Relaxed structures from a DFT study of randomly placed Si atoms on Sc sites in ScSi (Cmcm); 6.2 per 100 lattice sites, or 12% of the Sc sites

They can include metastable forms, forms that only their symmetry keeps from distorting, and reference structures, such as a clean host or a free molecule. Many lattices were held, and may come from another functional. Learned potentials proposed many of the starting structures, and made any amorphous part.

A periodic cell (84 Sc and 108 Si atoms), relaxed in PBEsol with the lattice free:
192
Lattice="-13.8097 4.8798 -0.0776 -3.9699 -9.6575 -10.7903 -3.9522 -9.95 11.0478" pbc="T T T"
Si -15.835 -5.623 -9.997
Sc -7.894 -8.377 -9.865
Si -13.84 -8.971 -8.079
Si -9.899 -8.93 -8.092
Si -5.896 -8.89 -8.071
Sc -17.728 -6.21 -8.139
Sc -13.863 -6.232 -8.122
Sc -9.919 -6.194 -8.109
Sc -5.924 -6.194 -8.099
Si -15.785 -4.06 -8.115
Si -7.924 -11.496 -7.377
Si -9.88 -10.545 -6.273
Si -5.947 -10.528 -6.282
Sc -11.846 -8.371 -6.28
Sc -7.918 -8.414 -6.305
Si -15.813 -5.624 -6.266
Si -11.895 -5.59 -6.261
Si -7.91 -5.639 -6.293
Si -3.959 -5.603 -6.272
Sc -13.802 -3.446 -6.309
Sc -5.983 -13.266 -6.171
Si -13.876 -10.471 -6.223
Sc -15.813 -8.411 -6.214
Sc -3.957 -8.354 -6.226
Sc -9.963 -3.457 -6.212
Si -11.94 -1.554 -5.128
Sc -11.84 -11.157 -4.48
Sc -17.833 -6.242 -4.507
Sc -9.868 -6.204 -4.467
Sc -5.957 -6.214 -4.454
Si -7.901 -4.048 -4.505
Sc -15.829 -1.268 -4.468
Sc -7.909 -11.124 -4.419
Si -17.836 -8.955 -4.433
Si -9.863 -8.953 -4.438
Si -5.963 -8.955 -4.428
Si -13.811 -8.876 -4.431
Sc -13.838 -6.12 -4.379
Si -15.766 -4.04 -4.438
Si -3.993 -4.03 -4.44
Si -7.914 -13.876 -4.296
Si -11.962 -4.039 -4.343
Si -15.843 -11.607 -3.713
Si -2.03 -2.984 -3.259
Si -10.077 -0.862 -2.97
Si -13.676 -0.883 -2.831
Si -13.858 -10.548 -2.696
Si -15.89 -5.68 -2.677
Si -5.905 -0.712 -2.735
Sc -11.772 1.336 -2.705
Si -17.783 -10.581 -2.608
Si -9.894 -10.562 -2.619
Si -5.955 -10.521 -2.6
Sc -15.855 -8.434 -2.64
Sc -11.835 -8.415 -2.634
Sc -7.919 -8.369 -2.59
Sc -4.01 -8.36 -2.584
Si -11.787 -5.735 -2.628
Si -4.023 -5.657 -2.649
Si -7.894 -5.601 -2.626
Sc -9.798 -3.509 -2.625
Sc -6.022 -3.425 -2.629
Si -7.909 -15.462 -2.487
Sc -17.757 -13.36 -2.47
Sc -13.825 -13.284 -2.481
Sc -9.89 -13.299 -2.486
Sc -5.948 -13.279 -2.474
Si -13.732 -3.291 -2.021
Si -8.037 -1.48 -1.691
Sc -15.768 -1.371 -0.954
Sc -3.864 -1.364 -1.003
Si -13.871 0.677 -0.967
Sc -13.905 3.444 -1.05
Sc -13.828 -6.202 -0.9
Si -3.846 -4.031 -0.916
Sc -11.849 -1.424 -0.899
Si -9.841 0.631 -0.945
Si -5.868 0.873 -0.939
Sc -15.793 -11.189 -0.789
Sc -11.889 -11.159 -0.822
Sc -7.906 -11.16 -0.766
Si -13.842 -8.958 -0.841
Si -9.884 -9.016 -0.776
Si -5.955 -8.926 -0.778
Sc -9.87 -6.268 -0.804
Sc -17.782 -6.228 -0.813
Sc -5.95 -6.196 -0.778
Si -15.787 -4.087 -0.822
Si -11.784 -4.133 -0.808
Sc -13.781 -16.027 -0.671
Si -19.792 -13.917 -0.745
Si -11.842 -13.908 -0.661
Sc -19.743 -11.161 -0.742
Si -17.804 -9.022 -0.721
Si -7.905 -4.047 -0.698
Sc -9.89 -16.062 -0.643
Si -15.758 -13.926 -0.602
Si -7.913 -13.902 -0.637
Si -9.898 3.021 -0.345
Si -5.876 -3.114 0.239
Si -3.936 -7.981 0.432
Si -13.787 -12.877 0.492
Si -5.966 -12.861 0.62
Si -5.869 -0.761 0.817
Sc -7.9 1.232 0.846
Si -3.976 -5.6 0.927
Si -9.81 -0.876 0.883
Si -13.801 -0.84 0.919
Si -2.007 -0.817 0.928
Sc -11.846 1.291 0.872
Si -9.913 -10.656 1.031
Si -13.829 -10.497 0.985
Si -5.924 -10.491 1.014
Sc -15.769 -8.471 1.037
Sc -11.864 -8.469 1.036
Si -15.742 -5.772 0.992
Si -7.936 -5.796 1.027
Si -11.856 -5.733 1.009
Sc -13.754 -3.577 1.012
Sc -1.975 -3.548 1.037
Si -15.843 -15.623 1.075
Si -7.909 -15.564 1.146
Sc -17.824 -13.459 1.073
Si -17.748 -10.704 1.057
Sc -7.95 -8.488 1.072
Sc -9.917 -3.578 1.061
Sc -7.885 -18.274 1.167
Si -11.863 -15.575 1.161
Sc -9.901 -13.383 1.192
Sc -17.78 -6.351 2.725
Sc -15.813 -1.464 2.684
Sc -7.868 -1.476 2.664
Sc -11.817 -1.448 2.737
Si -13.82 0.709 2.745
Sc -15.744 -11.319 2.816
Sc -11.932 -11.28 2.827
Sc -7.867 -11.264 2.796
Si -17.809 -9.113 2.824
Si -9.902 -9.073 2.839
Sc -13.8 -6.349 2.847
Sc -5.903 -6.312 2.778
Si -15.799 -4.209 2.779
Si -7.806 -4.17 2.788
Si -4.026 -4.212 2.816
Si -15.783 -14.058 2.899
Si -7.845 -14.002 2.927
Sc -19.739 -11.247 2.866
Si -13.849 -9.075 2.891
Si -5.864 -9.055 2.86
Sc -9.88 -6.296 2.861
Si -11.828 -4.175 2.893
Si -11.961 -14.007 2.951
Si -9.79 -3.213 3.948
Si -9.882 -10.683 4.631
Si -5.932 -10.663 4.634
Sc -7.903 -8.509 4.621
Si -15.796 -5.786 4.608
Si -7.868 -5.801 4.64
Si -3.924 -5.789 4.636
Si -13.788 -0.88 4.575
Sc -9.873 -13.42 4.713
Si -17.792 -10.654 4.679
Si -13.851 -10.687 4.695
Sc -15.838 -8.578 4.724
Sc -11.851 -8.539 4.662
Sc -3.926 -8.519 4.68
Si -11.854 -5.835 4.655
Sc -13.827 -3.602 4.679
Sc -5.874 -3.613 4.672
Sc -5.922 -13.403 4.809
Si -5.921 -9.05 6.429
Sc -17.767 -6.361 6.424
Sc -13.821 -6.361 6.447
Sc -5.903 -6.351 6.444
Si -7.947 -4.226 6.428
Sc -15.812 -1.498 6.389
Sc -11.811 -11.247 6.49
Sc -7.917 -11.24 6.476
Si -9.868 -9.096 6.474
Si -13.777 -9.037 6.494
Sc -9.855 -6.341 6.474
Si -11.755 -4.3 6.466
Si -15.798 -4.239 6.46
Si -17.821 -9.068 6.606
Si -5.923 -10.569 8.26
Sc -7.876 -8.526 8.303
Sc -3.968 -8.537 8.319
Si -15.765 -5.845 8.282
Si -11.871 -5.796 8.339
Si -7.869 -5.794 8.272
Sc -11.858 -8.558 8.366
Si -5.896 -9.153 10.173

A periodic cell (84 Sc and 108 Si atoms), relaxed in PBEsol with the lattice free:
192
Lattice="0.0384 0.0444 14.5296 -13.8031 4.9234 -0.022 -5.8889 -14.6938 -0.0611" pbc="T T T"
Si -9.765 -12.807 0.373
Si -9.841 -10.374 0.714
Sc -3.896 -8.395 0.727
Si -11.77 -5.768 0.706
Si -13.762 -10.607 0.834
Si -5.9 -10.57 0.777
Sc -11.825 -8.406 0.826
Sc -7.852 -8.383 0.793
Si -15.707 -5.683 0.817
Sc -5.789 -3.467 0.799
Sc -5.856 -13.295 0.907
Sc -15.709 -8.391 0.876
Si -7.728 -5.703 0.905
Si -3.85 -5.68 0.899
Sc -1.991 -3.489 0.858
Si -5.897 -0.788 0.928
Si -2.036 -0.739 0.907
Si -13.837 -0.623 0.903
Sc -11.803 1.434 0.942
Si -11.784 4.159 0.937
Si -9.889 -0.611 1.006
Sc -7.925 1.375 0.958
Si -13.685 -2.984 1.356
Si -9.741 -2.973 1.37
Si -11.719 -4.063 2.428
Si -15.666 -4.006 2.493
Sc -11.737 -11.171 2.624
Sc -7.915 -11.157 2.569
Si -5.86 -8.972 2.591
Si -9.828 -8.938 2.644
Sc -17.722 -6.205 2.58
Sc -9.786 -6.197 2.569
Si -7.834 -4.05 2.642
Si -7.923 -13.906 2.67
Sc -15.713 -11.102 2.733
Si -13.729 -9.085 2.676
Si -17.71 -8.941 2.683
Sc -5.843 -6.246 2.69
Si -3.916 -4.074 2.702
Sc -15.707 -1.307 2.696
Si -5.846 0.777 2.714
Sc -13.816 3.599 2.72
Sc -11.793 -1.296 2.769
Sc -7.878 -1.32 2.755
Sc -3.933 -1.327 2.76
Si -13.775 0.878 2.754
Si -9.827 0.895 2.836
Si -13.69 -6.646 3.055
Si -15.674 -5.628 4.342
Sc -13.699 -3.522 4.338
Si -5.899 -10.562 4.41
Sc -7.831 -8.378 4.415
Sc -3.856 -8.394 4.393
Si -11.786 -5.647 4.376
Sc -9.838 -3.478 4.424
Sc -5.919 -13.298 4.49
Si -9.803 -10.562 4.454
Sc -15.71 -8.359 4.455
Sc -11.799 -8.432 4.503
Si -3.881 -5.657 4.524
Si -7.864 -5.629 4.472
Sc -5.895 -3.494 4.49
Si -13.763 -0.732 4.55
Si -13.712 -10.572 4.566
Sc -1.961 -3.496 4.573
Si -5.904 -0.771 4.576
Si -1.975 -0.753 4.59
Si -9.809 -0.727 4.615
Sc -11.805 1.431 4.602
Sc -7.806 1.412 4.607
Sc -3.955 1.402 4.601
Si -11.839 4.156 4.562
Si -11.694 -11.435 5.924
Si -5.851 -8.952 6.215
Sc -13.755 -6.251 6.214
Sc -9.853 -6.255 6.231
Sc -17.691 -6.201 6.174
Si -15.698 -4.07 6.208
Si -11.789 -4.081 6.243
Sc -15.775 -11.102 6.339
Sc -7.83 -11.123 6.28
Si -17.746 -8.939 6.296
Si -13.832 -8.946 6.325
Si -9.752 -8.948 6.255
Sc -5.88 -6.182 6.323
Si -7.837 -4.08 6.311
Sc -15.717 -1.335 6.309
Si -7.883 -13.862 6.363
Si -3.961 -4.1 6.371
Sc -3.95 -1.362 6.427
Sc -11.793 -1.327 6.363
Sc -7.844 -1.348 6.435
Si -9.804 0.85 6.432
Si -5.882 0.799 6.411
Si -13.782 0.853 6.368
Sc -13.816 3.596 6.386
Si -5.869 -10.526 8.033
Sc -11.789 -8.492 8.039
Si -15.74 -5.663 8.02
Si -13.722 -10.523 8.088
Si -9.839 -10.505 8.052
Sc -15.816 -8.378 8.129
Sc -7.808 -8.352 8.057
Sc -3.892 -8.396 8.059
Si -11.804 -5.684 8.057
Si -7.906 -5.661 8.067
Si -3.874 -5.693 8.124
Sc -13.754 -3.5 8.054
Sc -9.865 -3.497 8.108
Sc -5.903 -13.275 8.166
Sc -9.879 -13.226 8.221
Sc -1.924 -3.497 8.186
Si -9.827 -0.765 8.222
Si -5.888 -0.755 8.241
Si -13.76 -0.744 8.163
Sc -11.814 1.412 8.211
Si -11.878 4.162 8.207
Si -1.985 -0.757 8.251
Sc -7.786 1.455 8.26
Si -5.916 -3.159 8.78
Si -15.741 -4.101 9.82
Sc -7.805 -11.079 9.912
Si -13.799 -8.976 9.866
Si -9.818 -8.983 9.867
Si -5.851 -8.939 9.876
Sc -13.765 -6.263 9.859
Sc -9.828 -6.265 9.88
Sc -17.757 -6.243 9.865
Sc -5.913 -6.191 9.878
Si -11.807 -4.102 9.909
Si -3.926 -4.11 9.943
Sc -15.72 -1.356 9.94
Si -7.906 -13.857 10.013
Si -17.746 -8.964 9.99
Si -7.903 -4.108 9.956
Sc -11.835 -1.347 10.01
Si -13.789 0.843 10.003
Si -9.815 0.811 10.036
Sc -9.873 3.556 9.97
Sc -7.841 -1.378 10.059
Sc -3.961 -1.389 10.097
Si -5.88 0.668 10.126
Sc -13.848 3.636 10.13
Si -11.83 -11.652 10.474
Si -7.87 -8.061 11.009
Si -5.933 -12.961 11.225
Si -9.893 -10.587 11.6
Si -15.749 -5.691 11.641
Sc -13.812 -3.506 11.648
Si -13.745 -10.577 11.698
Si -5.863 -10.515 11.703
Sc -15.699 -8.413 11.725
Sc -11.83 -8.434 11.653
Sc -3.85 -8.449 11.69
Si -11.808 -5.659 11.73
Si -3.917 -5.747 11.714
Si -7.925 -5.682 11.828
Sc -5.931 -3.552 11.816
Sc -1.96 -3.531 11.827
Sc -11.799 1.391 11.823
Si -11.764 4.108 11.847
Sc -9.893 -3.645 11.883
Si -13.798 -0.76 11.88
Si -9.865 -0.831 11.856
Sc -7.829 1.369 11.897
Sc -3.989 1.385 11.942
Si -5.92 -0.821 12.019
Si -2.078 -0.77 12.003
Si -15.793 -1.817 12.914
Si -3.979 -1.878 13.168
Sc -7.862 -11.026 13.432
Si -9.717 -8.802 13.353
Sc -11.772 -11.112 13.519
Si -13.74 -8.971 13.547
Si -5.88 -8.955 13.503
Sc -13.803 -6.261 13.469
Sc -17.694 -6.228 13.496
Si -15.654 -4.186 13.491
Si -3.867 -4.237 13.547
Si -7.758 -13.741 13.595
Sc -15.682 -11.125 13.557
Si -17.687 -8.963 13.556
Sc -5.854 -6.248 13.572
Si -12.091 -4.096 13.61
Si -9.836 0.826 13.62
Si -13.746 0.936 13.615
Si -7.917 -4.075 13.702
Sc -13.737 3.665 13.661
Sc -11.779 -1.411 13.765
Sc -8.009 -1.419 13.78
Si -5.876 0.864 13.783
Si -9.567 -6.269 14.002

A periodic cell (84 Sc and 108 Si atoms), relaxed in PBEsol with the lattice free:
192
Lattice="0.0068 9.7189 -10.8779 0.028 -9.881 -11.0249 -15.788 0.0172 0.0255" pbc="T T T"
Si -1.989 -0.982 -20.964
Si -13.782 -0.916 -20.992
Si -5.892 -0.881 -20.987
Sc -11.795 -1.519 -19.155
Sc -7.873 -1.519 -19.171
Sc -3.957 -1.518 -19.164
Sc 0.011 -1.504 -19.177
Si -9.832 0.628 -19.161
Si -1.972 0.645 -19.163
Si -13.807 0.653 -19.176
Si -5.88 0.663 -19.148
Sc -5.916 -3.698 -17.398
Sc -1.967 -3.686 -17.405
Sc -13.795 -3.646 -17.371
Sc -11.801 1.221 -17.357
Sc -9.833 -3.659 -17.342
Si -1.983 -0.952 -17.325
Si -13.787 -0.911 -17.339
Si -9.813 -0.926 -17.307
Si -5.907 -0.927 -17.293
Sc -7.865 1.237 -17.343
Sc -3.926 1.232 -17.31
Sc 0.019 1.221 -17.334
Si -3.931 -4.283 -15.578
Si -11.843 -4.231 -15.553
Si 0.024 -4.25 -15.592
Si -7.81 -4.198 -15.504
Sc -15.759 -1.484 -15.51
Sc -11.82 -1.477 -15.525
Sc -3.977 -1.536 -15.457
Si -1.962 0.646 -15.509
Si -13.766 0.705 -15.514
Si -9.827 0.687 -15.518
Si -5.903 0.725 -15.524
Sc -9.821 3.438 -15.484
Sc -1.953 3.39 -15.52
Sc -5.915 3.464 -15.51
Si -11.839 5.474 -15.533
Si -15.672 5.551 -15.469
Si -3.976 5.554 -15.497
Sc -7.821 -1.491 -15.432
Sc -13.734 3.462 -15.435
Sc -9.85 6.349 -13.892
Si -15.752 -5.799 -13.714
Si -11.847 -5.828 -13.723
Si -7.885 -5.779 -13.74
Si -3.882 -5.805 -13.711
Sc -1.906 -3.708 -13.727
Sc -13.801 -3.635 -13.72
Sc -9.89 -3.62 -13.744
Si -13.776 -0.877 -13.694
Si -9.855 -0.884 -13.696
Si -1.949 -0.938 -13.696
Sc -15.762 1.264 -13.701
Sc -11.777 1.31 -13.671
Sc -7.877 1.329 -13.669
Sc -3.925 1.257 -13.665
Si -3.925 3.974 -13.707
Si 0.019 3.955 -13.712
Si -7.858 4.115 -13.691
Sc -1.942 6.13 -13.749
Si -5.893 -0.716 -13.618
Si -11.713 4.093 -13.543
Si -5.949 -3.104 -13.123
Si -13.916 6.608 -12.928
Si -1.913 -6.779 -12.551
Si -9.779 2.994 -12.497
Sc -5.927 -6.271 -11.968
Si -3.971 -4.152 -11.993
Si -11.342 8.499 -12.006
Si -13.866 -9.028 -11.872
Si -9.746 -8.995 -11.945
Sc -13.779 -6.348 -11.878
Sc -9.836 -6.321 -11.942
Si -15.739 -4.161 -11.891
Si -11.818 -4.198 -11.911
Si -7.882 -4.15 -11.94
Sc -15.738 -1.445 -11.858
Sc -11.826 -1.44 -11.874
Sc -3.932 -1.44 -11.855
Si -13.786 0.75 -11.883
Si -1.93 0.678 -11.877
Sc -1.928 3.411 -11.885
Sc -13.806 3.543 -11.867
Sc -5.907 3.581 -11.853
Si -3.851 5.564 -11.911
Si -0.046 5.607 -11.875
Si -11.796 5.901 -11.925
Sc -7.871 -1.394 -11.844
Si -9.794 0.633 -11.837
Si -5.974 0.805 -11.763
Si -8.163 5.579 -11.847
Sc -3.998 8.332 -11.833
Sc -7.882 8.35 -11.786
Sc -0.037 8.358 -11.77
Si -5.988 6.403 -11.443
Si -8.369 3.578 -10.535
Sc -11.8 -8.589 -10.155
Sc -7.846 -8.507 -10.105
Sc -3.903 -8.467 -10.138
Sc -0.056 -8.475 -10.133
Si -11.815 -5.801 -10.1
Si -7.857 -5.754 -10.115
Si -3.895 -5.722 -10.145
Si -0.032 -5.744 -10.121
Sc -13.777 -3.596 -10.085
Sc -9.84 -3.603 -10.115
Sc -5.91 -3.562 -10.123
Sc -1.958 -3.645 -10.141
Sc -3.866 1.297 -10.053
Sc -11.844 1.416 -10.118
Si -11.799 4.196 -10.093
Si -9.873 -0.895 -10.036
Si -1.927 -0.896 -10.042
Si -13.772 -0.834 -10.045
Si -5.904 -0.832 -10.039
Sc -15.747 1.3 -10.04
Si -15.759 4.048 -10.011
Si -3.897 3.996 -10.043
Sc -1.932 6.174 -10.028
Sc -13.863 6.254 -10.021
Si -9.865 8.928 -10.02
Si -9.946 6.495 -9.359
Si -5.963 6.581 -9.14
Sc -6.088 3.528 -8.382
Sc -9.833 -6.364 -8.322
Sc -13.811 -6.337 -8.294
Sc -5.877 -6.32 -8.311
Sc -1.963 -6.327 -8.263
Si -15.755 -4.171 -8.257
Si -11.813 -4.207 -8.306
Si -7.868 -4.157 -8.318
Si -3.928 -4.17 -8.292
Si -10.013 0.7 -8.266
Si -5.844 0.722 -8.261
Si -7.987 5.587 -8.289
Sc -11.81 -1.455 -8.21
Sc -15.722 -1.437 -8.2
Sc -7.906 -1.366 -8.196
Sc -3.937 -1.445 -8.21
Si -13.767 0.748 -8.218
Si -1.923 0.704 -8.223
Sc -1.926 3.439 -8.218
Sc -13.774 3.494 -8.227
Sc -9.893 3.516 -8.222
Si -11.889 5.646 -8.158
Si -3.921 5.605 -8.232
Si 0.006 5.622 -8.195
Si -7.945 1.549 -7.688
Si -11.794 -5.787 -6.486
Si -7.88 -5.761 -6.515
Si -3.932 -5.744 -6.459
Sc -13.759 -3.598 -6.47
Sc -9.849 -3.609 -6.518
Sc -5.908 -3.561 -6.499
Si -15.755 -5.743 -6.427
Sc -1.932 -3.617 -6.427
Si -1.927 -0.885 -6.392
Sc -15.736 1.291 -6.353
Sc -3.891 1.31 -6.405
Si -15.766 4.047 -6.358
Si -3.96 4.033 -6.413
Si -13.761 -0.864 -6.345
Si -9.878 -0.843 -6.276
Si -5.911 -0.834 -6.35
Sc -11.882 1.293 -6.321
Si -11.859 4.043 -6.347
Si -7.932 4.165 -6.346
Si -7.866 1.864 -5.422
Si -11.817 -1.901 -5.236
Si -7.866 -1.89 -5.23
Si -7.817 -4.217 -4.707
Sc -3.922 -1.445 -4.569
Si -1.955 0.706 -4.592
Si -5.857 0.816 -4.568
Si -9.868 0.856 -4.574
Sc -1.955 3.466 -4.562
Sc -15.749 -1.45 -4.488
Si -13.804 0.722 -4.492
Sc -13.836 3.464 -4.501
Sc -9.901 3.549 -4.507
Sc -5.898 3.57 -4.509
Si -1.983 -0.868 -2.763
Si -6.006 -0.776 -2.8
Si -9.626 -0.699 -2.823
Sc -3.916 1.363 -2.769
Sc -0.029 1.317 -2.738
Sc -7.843 1.392 -2.701
Si -13.726 -0.767 -2.602
Sc -11.82 1.21 -2.649
Si -2.011 0.689 -0.93
Si -5.881 0.82 -0.946
